Relaxed structures: amorphous Ge44Te45Se11

A learned potential made each cell by melting and quenching, and DFT then relaxed it at 0 K.

A cell of the glass, with its volume free (44 Ge, 11 Se and 45 Te atoms), relaxed in r2SCAN+rVV10:
100
Lattice="14.5086 0 0 0 14.5086 0 0 0 14.5086" pbc="T T T"
Te 3.351 8.095 0.264
Ge 12.022 7.608 0.828
Te 9.193 11.954 0.97
Ge 4.473 14.352 1.073
Te 7.331 8.679 1.154
Te 14.493 8.9 1.212
Ge 12.551 10.982 1.34
Se 9.222 3.24 1.405
Te 6.933 0.719 1.596
Te 3.492 2.207 1.759
Te 11.996 14.357 1.812
Se 2.336 11.35 2.203
Ge 0.199 14.408 2.196
Ge 12.052 2.834 2.342
Ge 3.587 7.121 2.761
Ge 7.513 6.803 2.934
Ge 7.891 13.083 2.881
Ge 9.299 5.041 3.031
Te 10.842 9.153 2.974
Ge 3.953 12.893 3.028
Te 5.384 5.283 3.127
Te 0.237 2.548 3.207
Te 11.849 5.516 3.165
Te 1.327 6.052 3.588
Ge 0.366 8.487 3.717
Te 6.016 11.584 3.891
Ge 1.959 10.277 4.351
Ge 11.794 14.134 4.474
Te 4.097 8.847 4.682
Se 11.21 2.215 4.776
Ge 12.73 8.971 4.796
Te 2.459 14.196 4.813
Te 9.333 13.318 5.009
Te 8.093 3.792 5.05
Te 7.761 8.065 5.228
Te 13.069 11.496 5.301
Ge 13.469 2.31 5.459
Ge 1.136 11.805 6.223
Te 3.559 3.877 6.281
Te 6.331 0.193 6.424
Te 12.34 7.102 6.601
Se 13.814 0.405 6.876
Ge 9.987 4.438 6.898
Se 14.138 4.011 6.991
Ge 6.611 6.432 6.997
Ge 2.422 6.483 7.089
Ge 3.823 14.489 7.069
Ge 5.95 4.04 7.416
Ge 9.8 8.592 7.639
Te 0.793 9.417 7.893
Te 9.464 1.97 8.034
Te 7.504 10.379 8.043
Ge 0.565 2.073 8.093
Ge 3.03 2.095 8.199
Te 4.596 7.869 8.209
Te 3.935 12.114 8.255
Ge 6.797 1.746 8.552
Te 8.655 6.287 8.675
Te 11.007 12.844 8.933
Ge 13.474 7.674 9.021
Te 1.482 5.489 9.484
Ge 1.806 11.212 9.581
Ge 8.602 12.079 9.561
Se 5.436 4.457 9.951
Te 11.778 4.769 9.969
Te 11.129 8.983 10.061
Te 0.183 13.26 10.139
Se 7.069 13.789 10.264
Ge 10.894 2.045 10.425
Ge 3.068 3.242 10.551
Ge 4.603 6.648 10.558
Te 0.175 1.975 10.685
Ge 5.258 10.659 11.084
Ge 11.461 12.127 11.445
Ge 11.371 6.817 11.599
Ge 13.865 4.396 11.724
Ge 2.307 6.863 11.734
Te 6.461 8.2 11.746
Te 2.7 9.945 11.686
Se 9.079 11.306 11.877
Te 8.789 2.543 12.073
Te 4.755 1.273 12.182
Ge 13.198 10.328 12.222
Te 13.849 7.079 12.511
Ge 7.668 13.268 12.615
Se 11.656 14.206 12.683
Ge 14.064 13.763 12.773
Te 2.036 4.606 13.342
Ge 3.44 13.647 13.337
Te 9.573 6.464 13.516
Te 5.7 11.759 13.575
Te 6.306 4.713 13.694
Ge 10.188 3.927 13.785
Ge 4.166 3.203 13.926
Se 11.389 9.793 13.907
Se 14.474 11.74 13.905
Te 12.69 3.297 13.986
Ge 5.732 7.268 14.122
Te 0.985 0.931 14.223
Ge 9.129 0.005 14.338

A cell of the glass, with its volume free (44 Ge, 11 Se and 45 Te atoms), relaxed in r2SCAN+rVV10:
100
Lattice="14.5245 0 0 0 14.5245 0 0 0 14.5245" pbc="T T T"
Te 13.893 13.494 0.033
Ge 6.661 5.178 0.091
Te 3.16 11.304 0.12
Se 4.697 6.729 0.279
Ge 2.194 13.894 0.322
Se 1.591 2.493 0.488
Se 11.79 9.84 0.693
Se 8.232 2.713 0.818
Te 13.925 6.075 1.083
Te 12.097 2.502 1.156
Te 6.054 14.009 1.712
Ge 8.55 0.378 1.982
Te 7.867 10.152 2.163
Ge 10.208 11.701 2.168
Te 0.694 10.115 2.41
Ge 2.013 3.946 2.461
Te 10.337 6.23 2.479
Ge 1.633 6.578 2.484
Se 4.388 3.52 2.608
Te 12.764 13.742 2.562
Ge 12.407 4.625 2.696
Ge 4.391 6.127 2.686
Ge 12.744 8.574 2.685
Te 2.413 13.884 3.056
Ge 0.32 12.438 3.464
Te 4.089 9.218 3.621
Te 7.005 6.169 3.836
Ge 6.852 12.14 3.787
Te 0.418 2.456 4.081
Te 9.243 13.457 4.233
Ge 9.133 8.566 4.381
Te 7.313 2.118 4.521
Te 11.337 10.261 4.615
Te 0.392 7.097 4.847
Ge 5.55 4.039 5.045
Ge 13.002 4.197 5.13
Te 11.366 1.995 5.18
Ge 5.796 8.022 5.26
Ge 2.515 8.454 5.596
Te 14.333 12.054 5.998
Se 3.966 12.235 5.964
Ge 8.812 3.489 6.25
Se 7.447 9.543 6.159
Te 3.885 1.852 6.304
Ge 1.555 3.195 6.392
Te 10.406 6.764 6.365
Ge 2.087 10.796 6.56
Ge 1.837 14.412 6.683
Ge 12.11 8.811 6.825
Te 4.116 6.786 6.882
Ge 11.29 1.799 7.797
Te 6.6 4.76 7.827
Te 1.087 5.488 7.944
Ge 8.645 8.042 8.125
Se 6.931 13.273 8.081
Te 0.326 1.609 8.22
Te 10.165 10.381 8.166
Ge 4.783 12.347 8.232
Te 8.75 1.643 8.319
Ge 4.449 3.31 8.527
Te 4.952 9.76 8.733
Te 12.018 4.057 8.804
Te 12.474 14.254 8.845
Ge 2.771 13.673 8.997
Te 1.262 11.372 9.057
Te 0.027 7.657 9.647
Se 5.077 1.477 9.977
Ge 9.594 3.96 9.998
Ge 2.231 4.136 10.006
Ge 7.596 12.223 10.184
Ge 3.181 10.259 10.522
Te 10.033 13.519 10.527
Te 10.362 6.709 10.668
Ge 7.34 9.484 10.719
Ge 10.846 11.011 10.678
Te 3.864 6.045 11.092
Ge 2.188 8.081 11.079
Ge 3.137 2.018 11.301
Te 1.949 14.203 11.487
Ge 7.849 6.869 11.612
Te 13.191 10.547 11.557
Te 0.289 4.146 11.919
Te 6.761 4.235 11.968
Te 10.443 2.254 12.078
Ge 13.788 6.584 12.139
Te 5.992 13.435 12.091
Ge 4.38 11.36 12.392
Se 5.693 9.381 12.584
Te 9.355 10.117 12.599
Ge 11.61 8.163 12.789
Ge 7.849 1.802 12.947
Te 1.229 8 13.48
Ge 2.648 5.381 13.595
Te 3.904 2.661 13.805
Se 8.197 7.152 14.095
Ge 10.28 3.699 14.267
Ge 10.473 6.268 14.342
Ge 14.019 10.686 14.372
Ge 7.146 12.126 14.504
Te 9.586 13.427 14.492

A cell of the glass, with its volume free (44 Ge, 11 Se and 45 Te atoms), relaxed in r2SCAN+rVV10:
100
Lattice="14.4786 0 0 0 14.4786 0 0 0 14.4786" pbc="T T T"
Ge 4.633 7.124 0.057
Ge 0.81 11.315 0.163
Se 7.35 1.615 0.605
Ge 13.248 7.927 0.701
Te 2.872 1.23 0.844
Te 5.233 4.835 1.24
Te 9.052 5.472 1.221
Se 13.716 13.436 1.335
Ge 2.806 8.35 1.47
Te 10.428 9.5 1.547
Ge 2.38 3.624 2.172
Ge 11.415 13.154 2.178
Ge 4.745 14.067 2.185
Te 11.043 1.942 2.349
Te 0.175 9.684 2.378
Te 2.754 12.269 2.544
Ge 4.346 10.168 2.905
Te 6.772 11.252 2.887
Te 13.03 5.856 3.006
Ge 12.275 10.803 2.996
Ge 8.408 2.902 3.298
Te 0.593 1.776 3.382
Ge 10.429 6.21 3.366
Se 6.43 7.301 3.699
Te 2.44 6.507 3.88
Ge 9.846 8.599 3.939
Ge 12.882 3.245 4.073
Ge 3.788 2.889 4.185
Ge 7.488 9.295 4.575
Se 3.975 0.568 4.719
Te 6.048 4.092 4.789
Te 7.792 0.645 5.013
Te 11.279 13.634 4.989
Te 10.019 4.289 5.144
Ge 4.563 7.215 5.245
Te 11.797 9.605 5.319
Te 4.023 9.805 5.637
Ge 1.672 0.881 5.89
Ge 0.931 7.818 5.878
Te 0.806 12.57 5.993
Ge 10.107 1.259 6.349
Te 13.736 5.686 6.344
Te 2.616 3.758 6.483
Ge 6.485 2.244 6.703
Ge 8.205 5.658 6.664
Ge 6.538 10.382 6.733
Te 13.385 2.02 6.949
Ge 13.117 13.81 6.912
Ge 4.631 5.763 7.342
Se 10.213 6.938 7.347
Ge 4.307 2.36 7.997
Te 6.339 13.525 8.019
Te 8.297 3.335 8.316
Te 2.439 7.255 8.259
Se 9.283 10.649 8.349
Ge 11.464 12.192 8.26
Te 6.39 8.12 8.373
Se 10.225 14.434 8.587
Ge 0.355 5.664 8.739
Te 14.167 9.938 8.675
Ge 1.08 12.176 8.676
Te 2.726 0.489 8.794
Ge 9.022 8.286 8.85
Ge 13.48 1.932 9.551
Te 3.237 11.248 9.725
Ge 8.269 13.464 9.765
Ge 6.666 4.935 10.011
Ge 14.005 13.841 10.005
Se 4.661 3.496 10.052
Ge 4.634 13.56 10.175
Te 11.552 3.489 10.336
Te 0.998 3.56 10.384
Te 13.056 6.864 10.358
Ge 9.068 11.262 10.847
Te 12.033 12.338 10.927
Ge 0.043 8.917 11.108
Te 6.333 10.602 11.119
Te 7.756 1.065 11.266
Te 9.624 7.832 11.298
Ge 6.878 7.908 11.632
Ge 13.408 4.604 12.001
Te 4.018 6.582 11.97
Te 0.974 13.807 12.239
Se 7.407 4.575 12.406
Ge 1.968 8.122 12.522
Te 11.11 0.47 12.818
Te 3.993 1.932 12.818
Te 13.142 9.882 13.122
Ge 7.225 14.3 13.474
Se 2.912 9.956 13.713
Ge 6.601 10.968 13.721
Ge 13.536 0.221 13.776
Ge 6.034 3.239 13.812
Te 11.223 5.273 13.945
Te 4.901 13.034 13.853
Te 8.86 12.336 14.029
Se 13.952 2.555 14.208
Te 0.93 6.466 14.253
Ge 11.538 2.685 14.368
Te 7.046 8.403 14.425

A cell of the glass, with its volume free (44 Ge, 11 Se and 45 Te atoms), relaxed in r2SCAN+rVV10:
100
Lattice="14.5423 0 0 0 14.5423 0 0 0 14.5423" pbc="T T T"
Te 4.423 5 0.076
Ge 1.407 4.787 0.221
Te 10.03 9.732 0.197
Te 13.109 4.076 0.448
Te 12.921 7.764 0.446
Te 10.858 12.33 0.63
Te 1.576 9.852 0.822
Te 5.695 9.104 0.932
Ge 6.55 3.526 0.954
Te 5.823 1.035 1.489
Te 2.06 2.034 1.493
Te 9.817 2.22 1.497
Se 12.952 0.191 1.974
Ge 14.018 2.256 2.064
Ge 13.389 5.961 2.471
Te 1.758 6.048 2.599
Ge 8.086 6.645 2.58
Ge 0.321 13.292 2.798
Ge 8.058 0.76 2.853
Te 3.897 12.524 2.947
Te 8.681 12.697 2.875
Se 6.56 4.788 3.01
Ge 8.019 9.299 3.04
Ge 3.586 9.863 3.201
Te 12.914 11.349 3.177
Te 10.581 5.862 3.311
Se 13.902 3.167 4.278
Ge 1.455 4.336 4.601
Te 3.462 2.609 4.71
Se 9.889 9.466 4.714
Ge 9.058 3.921 4.822
Se 13.453 7.8 4.789
Te 6.158 9.8 4.936
Ge 10.675 12.586 5.085
Ge 13.875 10.102 5.232
Se 11.23 0.414 5.262
Te 7.295 1.357 5.296
Ge 2.689 12.704 5.322
Ge 6.603 12.743 5.296
Te 0.554 14.085 5.403
Ge 11.036 7.343 5.559
Te 1.966 10.096 5.721
Te 7.706 6.077 5.869
Ge 1.075 6.041 6.443
Te 3.84 6.104 6.742
Ge 8.274 9.577 6.742
Ge 9.48 0.777 6.903
Te 10.684 3.644 7.027
Te 4.544 13.23 7.037
Ge 3.998 3.527 7.068
Te 12.3 10.875 7.236
Te 8.461 12.373 7.265
Te 14.533 3.918 7.846
Te 5.096 9.366 8.181
Te 6.207 2.869 8.254
Ge 7.043 5.423 8.284
Te 12.909 0.825 8.825
Ge 2.275 3.094 8.791
Ge 9.454 5.125 8.834
Ge 13.049 6.179 8.777
Te 10.35 7.597 9.068
Te 0.673 7.898 9.144
Ge 4.951 6.774 9.18
Se 2.268 0.772 9.285
Ge 13.69 10.08 9.308
Ge 8.896 1.862 9.789
Te 1.178 11.599 9.869
Ge 10.862 0.429 10.414
Te 10.477 12.339 10.522
Ge 0.239 0.672 10.574
Ge 5.145 10.041 10.642
Te 2.488 4.893 10.71
Te 10.194 3.924 11.047
Te 4.53 12.587 10.971
Ge 7.486 12.806 11.3
Te 7.585 9.234 11.399
Te 6.71 4.61 11.543
Te 13.114 5.651 11.472
Ge 10.862 7.26 11.728
Te 12.492 9.594 11.695
Ge 14.494 13.033 11.652
Ge 0.025 7.863 11.85
Te 7.547 0.945 11.937
Te 3.469 8.582 12.009
Se 0.185 2.346 12.298
Ge 4.322 3.88 12.251
Se 4.107 1.519 12.627
Ge 12.101 12.705 12.625
Se 11.576 0.673 12.77
Ge 6.155 6.873 13.188
Ge 1.887 1.256 13.531
Ge 4.381 12.748 13.707
Ge 8.467 3.77 13.826
Se 7.137 12.47 13.837
Ge 7.566 10.139 13.872
Te 1.41 13.234 13.851
Ge 9.364 0.181 14.027
Ge 3.78 10.255 14
Ge 0.872 7.475 14.251
Te 8.645 6.443 14.516

A cell of the glass, with its volume free (44 Ge, 11 Se and 45 Te atoms), relaxed in r2SCAN+rVV10:
100
Lattice="14.5894 0 0 0 14.5894 0 0 0 14.5894" pbc="T T T"
Ge 10.74 7.049 0.059
Te 1.041 3.269 0.25
Ge 9.184 1.712 0.485
Te 9.127 12.168 0.455
Te 6.606 1.108 0.622
Se 9.109 4.141 0.713
Ge 6.297 10.46 0.807
Ge 0.415 0.322 0.963
Te 2.975 13.148 1.004
Te 12.577 1.719 1.066
Ge 13.869 8.74 1.067
Ge 1.31 11.186 1.409
Te 13.532 12.404 1.445
Te 4.204 8.632 1.461
Ge 10.526 0.377 2.229
Se 1.009 7.505 2.409
Te 7.701 8.906 2.511
Ge 9.6 10.669 2.604
Te 4.059 3.712 2.726
Ge 10.503 6.84 2.656
Ge 6.379 2.556 2.785
Ge 8.492 3.85 2.959
Ge 7.666 13.682 3.024
Ge 2.285 9.551 3.19
Se 12.229 5.253 3.401
Te 5.496 12.067 3.369
Te 11.605 9.134 3.474
Se 0.76 1.803 3.61
Ge 3.159 1.552 3.967
Se 8.557 6 3.968
Te 10.04 2.179 4.194
Ge 13.454 11.818 4.168
Ge 13.908 7.136 4.395
Te 9.346 12.187 4.722
Te 1.468 12.624 4.772
Te 6.69 0.974 4.901
Ge 4.382 13.987 4.951
Ge 7.044 10.068 5.177
Te 12.348 14.066 5.286
Ge 0.23 0.245 5.358
Te 1.243 5.632 5.485
Ge 11.125 4.729 5.742
Te 4.775 8.424 5.788
Te 6.63 4.638 5.97
Te 0.517 9.525 6.497
Te 3.348 2.473 6.679
Te 12.887 3.078 6.837
Te 8.775 8.607 6.95
Te 11.933 6.915 7.039
Ge 8.952 4.041 7.083
Ge 14.056 5.381 7.342
Te 6.44 11.945 7.281
Ge 5.007 0.301 7.489
Ge 6.499 6.99 7.487
Ge 12.239 11.359 7.453
Ge 4.155 10.393 7.568
Te 1.031 1.274 7.682
Ge 1.523 11.72 7.842
Te 9.311 1.537 7.858
Te 9.904 12.401 8.687
Se 13.77 12.911 8.71
Ge 6.918 1.468 8.9
Ge 0.242 8.642 8.912
Ge 7.947 10.297 8.911
Te 4.622 5.114 9.059
Se 8.654 5.239 9.183
Te 3.434 13.893 9.519
Te 0.622 6.145 9.582
Te 5.144 8.835 9.62
Te 12.397 9.497 9.648
Ge 6.793 3.812 9.797
Te 1.808 10.24 10.205
Ge 5.723 12.503 10.221
Ge 4.471 1.483 10.914
Ge 13.585 11.674 10.885
Te 7.224 14.588 11.053
Se 2.332 3.201 11.167
Se 13.159 3.624 11.304
Te 10.949 12.67 11.268
Ge 5.273 6.267 11.427
Ge 12.439 7.338 11.975
Ge 5.004 9.686 12.17
Te 10.053 5.926 12.311
Ge 0.356 2.591 12.415
Te 6.446 3.947 12.367
Te 14.5 14.579 12.549
Te 10.055 1.709 12.555
Te 2.778 6.345 12.557
Ge 9.068 10.701 12.651
Se 5.265 11.996 12.726
Ge 2.752 13.097 12.913
Se 3.961 0.69 13.181
Ge 11.682 3.81 13.314
Te 7.041 8.578 13.374
Ge 3.468 3.287 13.553
Ge 3.214 8.672 13.585
Te 11.336 9.441 13.572
Ge 11.943 14.525 13.649
Te 0.926 9.97 13.653
Te 13.279 6.301 14.511

A cell of the glass, with its volume free (44 Ge, 11 Se and 45 Te atoms), relaxed in r2SCAN+rVV10:
100
Lattice="14.5265 0 0 0 14.5265 0 0 0 14.5265" pbc="T T T"
Ge 12.325 5.855 0.064
Te 9.754 13.647 0.054
Te 3.338 2.232 0.398
Ge 10.964 1.484 0.518
Se 2.416 6.204 0.471
Te 14.25 14.471 0.535
Te 6.952 8.745 0.808
Te 13.521 7.991 1.029
Ge 9.544 8.979 1.217
Ge 0.834 11.188 1.428
Te 6.974 0.735 1.483
Te 13.479 3.974 1.488
Ge 3.887 8.062 1.525
Ge 3.623 4.466 1.647
Te 10.107 6.266 1.563
Te 6.131 5.171 1.747
Se 12.648 11.162 1.864
Ge 3.649 13.532 2.074
Se 5.139 11.613 2.178
Ge 8.232 2.958 2.527
Ge 0.817 6.573 2.519
Ge 4.581 1.281 2.729
Te 1.836 9.193 3.123
Ge 13.908 14.325 3.133
Te 10.665 1.693 3.153
Ge 11.831 7.664 3.157
Ge 9.537 13.654 3.373
Te 1.5 12.78 3.635
Ge 11.956 12.777 3.599
Te 8.973 10.544 3.701
Te 2.776 4.429 4.112
Ge 2.323 1.781 4.21
Te 14.186 2.112 4.286
Ge 5.888 5.409 4.49
Te 13.093 5.949 4.759
Te 8.612 6.359 4.763
Te 5.382 13.527 5.031
Te 6.926 2.895 5.076
Ge 10.987 9.422 5.12
Te 5.654 9.325 5.32
Se 12.551 11.266 5.421
Ge 0.86 9.552 5.866
Se 9.377 13.884 5.979
Ge 8.335 11.708 6.069
Te 2.221 7.228 6.266
Se 10.584 2.633 6.535
Ge 7.613 8.021 6.526
Ge 12.144 7.557 6.581
Ge 5.679 0.941 6.814
Te 2.947 1.441 6.906
Ge 8.526 4.346 6.919
Ge 5.937 11.622 6.876
Te 2.688 11.152 7.225
Te 13.283 14.489 7.238
Se 14.135 3.93 7.59
Te 9.425 9.701 7.577
Ge 4.041 8.815 7.748
Te 3.416 4.071 7.844
Te 6.159 6.256 7.97
Ge 10.717 0.517 8.097
Ge 11.802 3.852 8.178
Te 13.718 9.02 8.289
Te 10.683 6.238 8.385
Ge 1.035 7.089 8.647
Ge 14.419 1.746 9.054
Ge 13.95 12.633 9.12
Te 6.703 13.786 9.064
Te 6.173 9.796 9.328
Ge 1.468 10.523 9.694
Ge 14.133 5.369 9.785
Te 8.574 3.439 9.888
Te 11.475 11.987 10.105
Ge 5.766 1.603 10.2
Te 2.876 8.136 10.217
Te 12.03 2.326 10.279
Ge 3.079 3.601 10.429
Ge 7.049 5.488 10.434
Ge 5.577 11.95 10.617
Te 3.166 1.038 10.747
Te 3.05 12.251 11.069
Ge 12.092 8.744 11.248
Se 1.069 4.349 11.433
Te 14.509 14.102 11.486
Te 8.405 7.177 11.823
Ge 8.936 1.467 11.94
Te 4.949 4.867 11.884
Te 12.328 6.032 12.027
Ge 13.082 12.066 12.173
Te 14.358 9.789 12.338
Se 6.561 0.784 12.428
Ge 6.146 8.475 12.724
Te 6.745 11.255 12.929
Te 10.348 9.851 13.295
Ge 13.198 2.176 13.999
Te 9.248 3.289 14.006
Se 3.273 9.346 14.016
Ge 6.181 2.639 14.148
Ge 11.734 11.98 14.252
Se 3.039 13.178 14.276
Ge 4.511 11.316 14.429
